Tetragonal Cs2VI4Br2 from first principles

Cs2VI4Br2 was modelled from Cs2VBr6 (Fm-3m; itself a constructed crystal) by replacing 66.7% of the Br by I in an ordered pattern.

How was it computed?
We optimised the atoms and lattice with plane-wave PBEsol in GPAW, keeping the symmetry. For comparison we relaxed it with the machine-learned potential PET-OMat-S and r2SCAN (VASP).

Computing times, on virtual CPUs of a shared Intel Xeon server
Method | k-points | One run
PBEsol (GPAW) | 5×5×5 | 4.5 min on 4 CPUs
r2SCAN (VASP) | 5×5×5 | not given
r2SCAN+SOC (VASP) | 5×5×5 | not given
Hartree-Fock (VASP) | 3×3×3 | not given
HSE06 (VASP) | 3×3×3 | not given
PET-OMat-S | n/a | under 1 s on 1 CPU
PBEsol+DMFT (w2dynamics) | 6×6×6 | not given
One run is the wall time to compute the 9-atom cell from scratch, at fixed geometry with those k-points, plus any analysis of its bands, orbitals and charges, which differs between methods. DMFT's k-points and times are for primitive cells, which can have fewer atoms, and one run covers its bands and all the iterations of its loop.

Spin-orbit coupling is left out of the properties listed below, though the crystal holds I. The formation energy's elemental references include the Br2 molecule and the I2 molecule. Bulk Cs2VI4Br2 was computed with parallel spins. At its relaxed geometry under PBEsol, one antiparallel start ends about 35 meV per magnetic atom higher, and no other order was tried.

What does the calculation predict?
Method | Band gap (eV) | Formation energy (eV/atom) | Spin moment per atom (μB) | Volume per atom (Å³)
PBEsol | 0.00 | −1.243 | 0.12 | 37.40
PET-OMat-S | n/a | −1.182 | n/a | 43.15
r2SCAN | 0.18 | −1.396 | 0.11 | 41.04

It has no band gap in PBEsol. Dynamical mean-field theory (PBEsol+DMFT in w2dynamics; U = 5.8 eV and J = 0.64 eV on V d; a static U of 3 eV on Br p and 3 eV on I p) describes the paramagnet at 600 K. Such results depend on U and J, and some true Mott insulators stay metals. The paramagnet is a metal whose quasiparticles are damped, so its mass enhancement is rough. It has a mass enhancement of 3.0 and unscreened d moments of up to 1.2 μB.

What is known of its stability?
At 0 K, PET-OMat-S finds a vibration that is very soft or unstable. Its PBEsol energy of mixing from Cs2VBr6 and Cs2VI6 in the Fm-3m structure is +5 meV/atom.

Where are the atoms?
data_Cs2VI4Br2
_symmetry_space_group_name_H-M 'I4/mmm'
_symmetry_Int_Tables_number 139
_cell_length_a 7.763
_cell_length_b 7.763
_cell_length_c 11.171
_cell_angle_alpha 90
_cell_angle_beta 90
_cell_angle_gamma 90
loop_
_atom_site_label
_atom_site_fract_x
_atom_site_fract_y
_atom_site_fract_z
V1 0 0 0
I1 0.2474 0.2474 0
Br1 0 0 0.2209
Cs1 0 0.5 0.25

V has 2 Br at 2.47 and 4 I at 2.72 Å.